Relaxed structures: R-3 MgTiO3(0001) on P63/mmc Al5C3N(0001)

3 cells of MgTiO3(0001) on 7 of Al5C3N(0001), with [01-10] along [5-4-10]; the film is strained by +0.6% and +0.6% in the plane and −0.2% along its normal. The learned potential PET-MAD placed the film on the substrate, for up to three pairs of terminations. DFT then relaxed up to 6 Å on each side of the interface, with the rest of the substrate held and the rest of the film rigid, and the same atoms of each slab alone.

The interface (70 Al, 42 C, 24 Mg, 14 N, 72 O and 24 Ti atoms), relaxed in r2SCAN+rVV10:
246
Lattice="-1.6611 8.6315 0 -6.6445 -5.7543 0 0 0 51.2" pbc="T T F"
N -4.981 -2.881 6.773
N -6.642 -0.003 6.773
N -3.32 -0.003 6.773
N -8.303 2.874 6.773
N -4.981 2.874 6.773
N -1.659 2.874 6.773
N -3.32 5.751 6.773
Al -6.643 -1.921 6.912
Al -3.321 -1.921 6.912
Al -4.982 0.956 6.912
Al -1.66 0.956 6.912
Al -6.643 3.833 6.912
Al -3.321 3.833 6.912
Al -1.66 6.71 6.912
Al -4.982 -2.881 8.803
Al -6.643 -0.004 8.803
Al -3.321 -0.004 8.803
Al -4.982 2.873 8.803
Al -1.66 2.873 8.803
Al -3.321 5.75 8.803
Al -1.66 8.628 8.803
C -6.642 -1.922 9.123
C -3.32 -1.922 9.123
C -4.981 0.955 9.123
C -1.659 0.955 9.123
C -6.642 3.833 9.123
C -3.32 3.833 9.123
C -1.659 6.71 9.123
Al -6.644 -1.918 11.035
Al -3.322 -1.918 11.035
Al -4.983 0.959 11.035
Al -1.661 0.959 11.035
Al -6.644 3.836 11.035
Al -3.322 3.836 11.035
Al -1.661 6.714 11.035
C -4.983 -2.877 12.025
C -6.644 0 12.025
C -3.322 0 12.025
C 0 0 12.025
C -4.983 2.877 12.025
C -1.661 2.877 12.025
C -3.322 5.754 12.025
Al -6.644 -3.836 13.016
Al -4.983 -0.959 13.016
Al -1.661 -0.959 13.016
Al -6.644 1.918 13.016
Al -3.322 1.918 13.016
Al -4.983 4.795 13.016
Al -1.661 4.795 13.016
C -6.644 -3.836 14.932
C -4.983 -0.959 14.932
C -1.661 -0.959 14.932
C -6.644 1.918 14.932
C -3.322 1.918 14.932
C -4.983 4.795 14.932
C -1.661 4.795 14.932
Al -4.983 -2.877 15.224
Al -6.644 0 15.224
Al -3.322 0 15.224
Al 0 0 15.224
Al -4.983 2.877 15.224
Al -1.661 2.877 15.224
Al -3.322 5.754 15.224
Al -6.644 -3.836 17.214
N -4.983 -2.877 17.214
Al -4.983 -0.959 17.214
Al -1.661 -0.959 17.214
N -6.644 0 17.214
N -3.322 0 17.214
N 0 0 17.214
Al -6.644 1.918 17.214
Al -3.322 1.918 17.214
N -4.983 2.877 17.214
N -1.661 2.877 17.214
Al -4.983 4.795 17.214
Al -1.661 4.795 17.214
N -3.322 5.754 17.214
Al -4.983 -2.877 19.205
Al -6.644 0 19.205
Al -3.322 0 19.205
Al 0 0 19.205
Al -4.983 2.877 19.205
Al -1.661 2.877 19.205
Al -3.322 5.754 19.205
C -6.644 -3.836 19.497
C -4.983 -0.959 19.497
C -1.661 -0.959 19.497
C -6.644 1.918 19.497
C -3.322 1.918 19.497
C -4.983 4.795 19.497
C -1.661 4.795 19.497
Al -6.593 -3.833 21.413
Al -1.685 -1.005 21.413
Al -4.953 -0.933 21.412
Al -6.682 1.931 21.412
Al -3.351 1.962 21.413
Al -4.984 4.796 21.416
Al -1.653 4.756 21.412
C -4.954 -2.89 22.427
C -6.645 0 22.386
C -3.344 -0.007 22.395
C -8.289 2.862 22.395
C -4.986 2.909 22.427
C -1.656 2.899 22.395
C -3.349 5.736 22.426
Al -1.661 0.959 23.227
Al -6.549 -1.893 23.401
Al -5.053 1.029 23.4
Al -1.687 6.618 23.4
Al -3.338 -1.967 23.48
Al -6.594 3.847 23.48
Al -3.357 3.874 23.48
C -1.661 0.959 25.099
C -6.595 -1.923 25.32
Al -0.084 -0.044 25.294
Al -3.317 0.095 25.294
C -5.003 1.004 25.32
Al -1.581 2.826 25.294
C -1.69 6.673 25.32
C -3.355 -1.863 25.445
C -6.676 3.78 25.445
C -3.258 3.837 25.445
Al -6.644 0 25.621
Al -5.001 -2.921 25.879
Al -4.936 2.884 25.879
Al -3.352 5.792 25.879
Mg -3.778 -1.129 27.633
Mg -7.1 3.049 27.633
Mg -2.411 3.837 27.633
O -4.656 -2.853 27.894
O -5.167 3.15 27.894
O -3.466 5.46 27.894
O -6.826 -4.394 28.266
O -7.237 -1.495 28.311
O -2.055 -0.522 28.266
O -5.053 0.236 28.311
O -7.645 1.262 28.311
O -2.747 2.042 28.266
Ti -6.219 -2.843 29.019
Ti -4.394 1.792 29.019
Ti -2.676 6.809 29.019
Ti -4.984 4.796 29.381
Ti -6.645 0.001 29.521
Ti -1.661 0.96 29.523
O -4.942 -4.049 30.247
O -2.698 -2.326 30.247
O -3.989 3.501 30.247
O -5.659 -1.412 30.379
O -0.703 -0.423 30.44
O -3.338 0.821 30.44
O -5.914 1.561 30.38
O -0.943 2.482 30.44
O -1.717 5.608 30.379
Mg -3.88 -0.966 31.266
Mg -7.19 2.88 31.266
Mg -2.221 3.844 31.266
Mg -6.096 -2.869 31.883
Mg -4.434 1.911 31.883
Mg -2.76 6.715 31.882
O -6.627 -4.642 32.758
O -4.295 -2.458 32.759
O -7.351 -1.528 32.759
O -2.368 -0.569 32.759
O -4.966 0.154 32.758
O -7.617 1.378 32.759
O -2.634 2.337 32.759
O -5.69 3.267 32.759
O -3.305 4.949 32.758
Ti -6.644 0.001 33.565
Ti -1.661 0.96 33.565
Ti -4.983 4.797 33.565
Ti -3.876 -0.958 34.173
Ti -7.198 2.878 34.173
Ti -2.215 3.837 34.173
O -2.906 -2.335 34.979
O -5.554 -1.109 34.979
O -0.571 -0.15 34.979
O -3.169 0.572 34.979
O -6.228 1.501 34.979
O -1.245 2.46 34.979
O -3.893 3.687 34.979
O -6.491 4.408 34.979
O -1.508 5.367 34.979
Mg -6.091 -2.876 35.864
Mg -4.43 1.92 35.864
Mg -2.769 6.715 35.864
Mg -6.645 0.001 36.468
Mg -1.661 0.96 36.468
Mg -4.984 4.796 36.468
O -6.51 -4.376 37.353
O -4.583 -2.487 37.353
O -7.181 -1.765 37.352
O -2.198 -0.806 37.352
O -4.848 0.419 37.353
O -7.905 1.349 37.353
O -2.922 2.308 37.353
O -5.52 3.031 37.352
O -3.187 5.214 37.353
Ti -3.876 -0.958 38.159
Ti -7.198 2.878 38.159
Ti -2.215 3.837 38.159
Ti -6.091 -2.876 38.767
Ti -4.429 1.919 38.767
Ti -2.768 6.715 38.767
O -5.121 -4.254 39.573
O -2.785 -2.068 39.573
O -5.384 -1.346 39.573
O -3.46 0.542 39.573
O -6.108 1.768 39.573
O -1.124 2.727 39.573
O -3.723 3.449 39.573
O -1.799 5.337 39.573
O -2.062 8.245 39.573
Mg -6.645 0.002 40.486
Mg -1.662 0.961 40.486
Mg -4.984 4.797 40.486
Mg -3.877 -0.957 41.036
Mg -7.2 2.879 41.036
Mg -2.216 3.838 41.036
O -6.77 -4.421 41.981
O -4.413 -2.691 41.982
O -7.091 -1.514 41.982
O -2.108 -0.555 41.982
O -5.109 0.374 41.981
O -7.735 1.145 41.982
O -2.752 2.105 41.982
O -5.43 3.281 41.982
O -3.448 5.169 41.981
Ti -6.092 -2.877 42.84
Ti -4.43 1.918 42.84
Ti -2.769 6.713 42.84
Ti -6.645 -0.001 43.354
Ti -1.661 0.958 43.354
Ti -4.983 4.795 43.354
O -4.969 -3.968 44.166
O -5.707 -1.358 44.168
O -0.723 -0.399 44.168
O -3.308 0.827 44.166
O -5.936 1.492 44.165
O -0.953 2.451 44.165
O -4.046 3.437 44.168
O -1.647 5.622 44.166
O -4.275 6.288 44.165
Mg -3.876 -0.959 44.468
Mg -7.198 2.877 44.468
Mg -2.214 3.836 44.468

The strained slab of R-3 MgTiO3(0001) alone (24 Mg, 72 O and 24 Ti atoms), relaxed in r2SCAN+rVV10:
120
Lattice="-1.6611 8.6315 0 -6.6445 -5.7543 0 0 0 30.24" pbc="T T F"
Mg -3.878 -0.958 6.864
Mg -7.2 2.878 6.864
Mg -2.217 3.837 6.865
O -6.799 -4.368 7.117
O -4.448 -2.742 7.117
O -7.031 -1.519 7.117
O -2.048 -0.56 7.117
O -5.138 0.428 7.117
O -7.77 1.094 7.117
O -2.787 2.053 7.117
O -5.37 3.276 7.117
O -3.477 5.223 7.117
Ti -6.093 -2.876 7.935
Ti -4.432 1.919 7.935
Ti -2.771 6.714 7.935
Ti -6.646 0.001 8.431
Ti -1.663 0.96 8.431
Ti -4.985 4.796 8.431
O -5.004 -4.02 9.302
O -2.645 -2.289 9.303
O -5.646 -1.361 9.302
O -0.663 -0.402 9.302
O -3.343 0.775 9.302
O -5.967 1.548 9.303
O -0.983 2.507 9.302
O -3.985 3.434 9.302
O -1.681 5.57 9.302
Mg -3.878 -0.958 10.25
Mg -7.2 2.878 10.25
Mg -2.217 3.837 10.251
Mg -6.092 -2.876 10.807
Mg -4.431 1.919 10.807
Mg -2.77 6.714 10.807
O -6.628 -4.642 11.714
O -4.296 -2.458 11.715
O -7.352 -1.528 11.715
O -2.369 -0.569 11.715
O -4.967 0.154 11.714
O -7.618 1.378 11.715
O -2.635 2.337 11.715
O -5.691 3.267 11.715
O -3.306 4.949 11.714
Ti -6.646 0.001 12.521
Ti -1.662 0.96 12.521
Ti -4.984 4.797 12.521
Ti -3.877 -0.958 13.129
Ti -7.199 2.878 13.129
Ti -2.216 3.838 13.129
O -2.907 -2.335 13.935
O -5.555 -1.109 13.935
O -0.572 -0.15 13.935
O -3.17 0.572 13.935
O -6.229 1.501 13.935
O -1.246 2.46 13.935
O -3.894 3.687 13.935
O -6.492 4.409 13.935
O -1.509 5.367 13.935
Mg -6.092 -2.876 14.819
Mg -4.431 1.92 14.819
Mg -2.77 6.715 14.819
Mg -6.646 0.001 15.424
Mg -1.663 0.96 15.424
Mg -4.985 4.796 15.424
O -6.511 -4.376 16.309
O -4.584 -2.487 16.309
O -7.182 -1.765 16.308
O -2.199 -0.805 16.308
O -4.85 0.419 16.309
O -7.906 1.349 16.309
O -2.923 2.308 16.309
O -5.521 3.031 16.308
O -3.188 5.214 16.309
Ti -3.877 -0.958 17.115
Ti -7.199 2.879 17.115
Ti -2.216 3.838 17.115
Ti -6.092 -2.876 17.723
Ti -4.431 1.919 17.723
Ti -2.769 6.715 17.723
O -5.122 -4.253 18.529
O -2.786 -2.068 18.529
O -5.385 -1.346 18.529
O -3.461 0.542 18.529
O -6.109 1.768 18.529
O -1.125 2.728 18.529
O -3.724 3.449 18.529
O -1.8 5.337 18.529
O -2.063 8.245 18.529
Mg -6.647 0.002 19.442
Mg -1.663 0.961 19.442
Mg -4.985 4.797 19.442
Mg -3.878 -0.957 19.991
Mg -7.201 2.879 19.991
Mg -2.217 3.838 19.991
O -6.771 -4.421 20.936
O -4.414 -2.691 20.938
O -7.092 -1.514 20.938
O -2.109 -0.555 20.938
O -5.11 0.374 20.936
O -7.736 1.145 20.938
O -2.753 2.105 20.938
O -5.431 3.282 20.938
O -3.449 5.169 20.936
Ti -6.093 -2.877 21.796
Ti -4.432 1.918 21.796
Ti -2.77 6.713 21.796
Ti -6.646 0 22.31
Ti -1.662 0.959 22.31
Ti -4.985 4.795 22.31
O -4.97 -3.968 23.122
O -5.708 -1.358 23.124
O -0.724 -0.399 23.124
O -3.309 0.827 23.122
O -5.938 1.492 23.12
O -0.954 2.451 23.12
O -4.047 3.437 23.124
O -1.648 5.622 23.122
O -4.276 6.288 23.12
Mg -3.877 -0.959 23.424
Mg -7.199 2.877 23.424
Mg -2.216 3.836 23.424

The interface (70 Al, 42 C, 24 Mg, 14 N, 72 O and 24 Ti atoms), relaxed in r2SCAN+rVV10:
246
Lattice="-1.6611 8.6315 0 -6.6445 -5.7543 0 0 0 51.2" pbc="T T F"
Al -4.984 -2.878 6.701
Al -6.645 -0.001 6.701
Al -3.323 -0.001 6.701
Al -0.001 -0.001 6.701
Al -4.984 2.876 6.701
Al -1.662 2.876 6.701
Al -3.323 5.753 6.701
C -6.645 -3.837 6.944
C -4.984 -0.96 6.944
C -1.662 -0.96 6.944
C -6.645 1.917 6.944
C -3.323 1.917 6.944
C -4.984 4.794 6.944
C -1.662 4.794 6.944
Al -6.641 -3.839 8.886
Al -4.98 -0.961 8.886
Al -1.658 -0.961 8.886
Al -6.641 1.916 8.886
Al -3.319 1.916 8.886
Al -4.98 4.793 8.886
Al -1.658 4.793 8.886
C -4.983 -2.879 9.893
C -6.644 -0.002 9.893
C -3.321 -0.002 9.893
C -4.983 2.875 9.893
C -1.66 2.875 9.893
C -3.321 5.753 9.893
C -1.66 8.63 9.893
Al -6.644 -1.919 10.877
Al -3.322 -1.919 10.877
Al -4.983 0.958 10.877
Al -1.661 0.958 10.877
Al -6.644 3.835 10.877
Al -3.322 3.835 10.877
Al -1.661 6.712 10.877
C -6.644 -1.918 12.791
C -3.322 -1.918 12.791
C -4.983 0.959 12.791
C -1.661 0.959 12.791
C -6.644 3.836 12.791
C -3.322 3.836 12.791
C -1.661 6.713 12.791
Al -4.983 -2.877 13.083
Al -6.644 0 13.083
Al -3.322 0 13.083
Al 0 0 13.083
Al -4.983 2.877 13.083
Al -1.661 2.877 13.083
Al -3.322 5.754 13.083
N -4.983 -2.877 15.073
Al -6.644 -1.918 15.073
Al -3.322 -1.918 15.073
N -6.644 0 15.073
N -3.322 0 15.073
N 0 0 15.073
Al -4.983 0.959 15.073
Al -1.661 0.959 15.073
N -4.983 2.877 15.073
N -1.661 2.877 15.073
Al -6.644 3.836 15.073
Al -3.322 3.836 15.073
N -3.322 5.754 15.073
Al -1.661 6.713 15.073
Al -4.983 -2.877 17.064
Al -6.644 0 17.064
Al -3.322 0 17.064
Al 0 0 17.064
Al -4.983 2.877 17.064
Al -1.661 2.877 17.064
Al -3.322 5.754 17.064
C -6.644 -1.918 17.356
C -3.322 -1.918 17.356
C -4.983 0.959 17.356
C -1.661 0.959 17.356
C -6.644 3.836 17.356
C -3.322 3.836 17.356
C -1.661 6.713 17.356
Al -6.644 -1.918 19.271
Al -3.322 -1.918 19.271
Al -4.983 0.959 19.271
Al -1.661 0.959 19.271
Al -6.644 3.836 19.271
Al -3.322 3.836 19.271
Al -1.661 6.713 19.271
C -4.983 -2.877 20.263
C -6.644 0 20.263
C -3.322 0 20.263
C 0 0 20.263
C -4.983 2.877 20.263
C -1.661 2.877 20.263
C -3.322 5.754 20.263
Al -1.673 -0.969 21.234
Al -4.964 4.81 21.237
Al -6.621 -3.856 21.254
Al -4.965 -0.983 21.294
Al -6.645 1.936 21.273
Al -3.35 1.904 21.256
Al -1.681 4.83 21.255
C -1.688 -0.972 23.116
C -4.951 4.822 23.119
C -6.627 -3.863 23.173
C -4.964 -0.992 23.247
C -6.645 1.94 23.201
C -3.353 1.908 23.178
C -1.671 4.83 23.174
Al -1.662 2.883 23.381
Al -4.919 -2.936 23.538
Al -6.616 0.02 23.475
Al -3.281 -0.034 23.536
Al -5.008 2.966 23.52
Al -1.729 8.561 23.518
Al -3.372 5.804 23.577
Al -6.723 -3.864 25.216
Al -3.308 2 25.222
Al -1.609 4.751 25.225
Al -5.02 -0.985 25.411
Al -6.647 1.93 25.385
N -1.661 2.881 25.404
N -6.647 0.001 25.498
N -0.03 0 25.536
N -4.971 2.901 25.536
N -5.031 -2.946 25.633
N -3.354 0.071 25.661
N -3.234 5.742 25.679
Al -1.667 -0.918 25.991
Al -4.925 4.783 25.965
Mg -5.438 -3.625 27.699
Mg -3.793 0.757 27.692
Mg -2.388 5.733 27.775
O -1.729 -1.224 27.894
O -5.152 5.003 27.866
O -4.534 -0.954 28.208
O -2.066 1.377 28.349
O -2.74 3.927 28.325
O -6.811 -2.469 28.352
O -7.198 0.409 28.384
O -5.033 2.136 28.398
O -7.623 3.213 28.383
Ti -6.19 -0.935 29.12
Ti -0.973 0.105 29.087
Ti -4.39 3.711 29.087
Ti -3.358 -1.861 29.541
Ti -6.617 1.906 29.589
Ti -1.661 2.869 29.603
O -3.966 5.403 30.28
O -4.944 -2.14 30.428
O -2.665 -0.408 30.383
O -5.9 3.481 30.449
O -1.711 7.517 30.433
O -5.671 0.517 30.492
O -0.691 1.491 30.515
O -3.329 2.734 30.519
O -0.942 4.393 30.521
Mg -2.217 5.755 31.346
Mg -5.529 -3.858 31.367
Mg -3.88 0.957 31.363
Mg -6.095 -0.968 31.977
Mg -1.103 -0.01 31.959
Mg -4.429 3.821 31.962
O -4.028 -3.458 32.849
O -6.626 -2.735 32.849
O -4.294 -0.551 32.849
O -7.35 0.378 32.849
O -2.367 1.337 32.849
O -4.965 2.06 32.849
O -7.616 3.285 32.849
O -2.632 4.244 32.849
O -3.304 6.855 32.849
Ti -3.321 -1.928 33.655
Ti -6.643 1.908 33.655
Ti -1.66 2.867 33.655
Ti -5.536 -3.846 34.263
Ti -3.875 0.949 34.263
Ti -2.213 5.744 34.263
O -4.829 -2.316 35.069
O -2.905 -0.429 35.069
O -5.553 0.798 35.069
O -0.569 1.757 35.069
O -3.168 2.479 35.069
O -6.227 3.407 35.069
O -1.244 4.366 35.069
O -3.892 5.593 35.069
O -1.507 7.274 35.069
Mg -6.09 -0.969 35.953
Mg -1.107 -0.01 35.953
Mg -4.429 3.826 35.953
Mg -3.321 -1.928 36.558
Mg -6.644 1.908 36.558
Mg -1.66 2.867 36.558
O -6.243 -5.376 37.443
O -6.508 -2.469 37.443
O -4.582 -0.581 37.443
O -7.18 0.142 37.442
O -2.196 1.101 37.442
O -4.847 2.326 37.443
O -2.92 4.215 37.443
O -5.519 4.937 37.442
O -3.186 7.121 37.443
Ti -5.536 -3.846 38.249
Ti -3.875 0.949 38.249
Ti -2.214 5.744 38.249
Ti -6.089 -0.969 38.857
Ti -1.106 -0.01 38.857
Ti -4.428 3.826 38.857
O -5.12 -2.347 39.663
O -2.784 -0.161 39.663
O -5.383 0.561 39.663
O -0.399 1.52 39.663
O -3.458 2.448 39.663
O -6.106 3.675 39.663
O -1.123 4.634 39.663
O -3.722 5.356 39.663
O -1.797 7.244 39.663
Mg -3.322 -1.928 40.576
Mg -6.644 1.909 40.576
Mg -1.661 2.868 40.576
Mg -5.537 -3.846 41.126
Mg -3.876 0.949 41.126
Mg -2.215 5.745 41.126
O -6.769 -2.515 42.071
O -4.412 -0.784 42.072
O -7.09 0.393 42.072
O -2.106 1.352 42.072
O -5.107 2.281 42.071
O -7.734 3.052 42.072
O -2.75 4.011 42.072
O -5.429 5.188 42.072
O -3.446 7.076 42.071
Ti -6.09 -0.971 42.93
Ti -1.107 -0.012 42.93
Ti -4.429 3.825 42.93
Ti -3.321 -1.93 43.444
Ti -6.643 1.906 43.444
Ti -1.66 2.865 43.444
O -4.968 -2.062 44.256
O -2.613 -0.437 44.255
O -5.706 0.548 44.258
O -0.722 1.508 44.258
O -3.307 2.734 44.256
O -5.935 3.399 44.255
O -0.952 4.358 44.255
O -4.044 5.344 44.258
O -1.645 7.529 44.256
Mg -5.535 -3.848 44.558
Mg -3.874 0.948 44.558
Mg -2.213 5.743 44.558
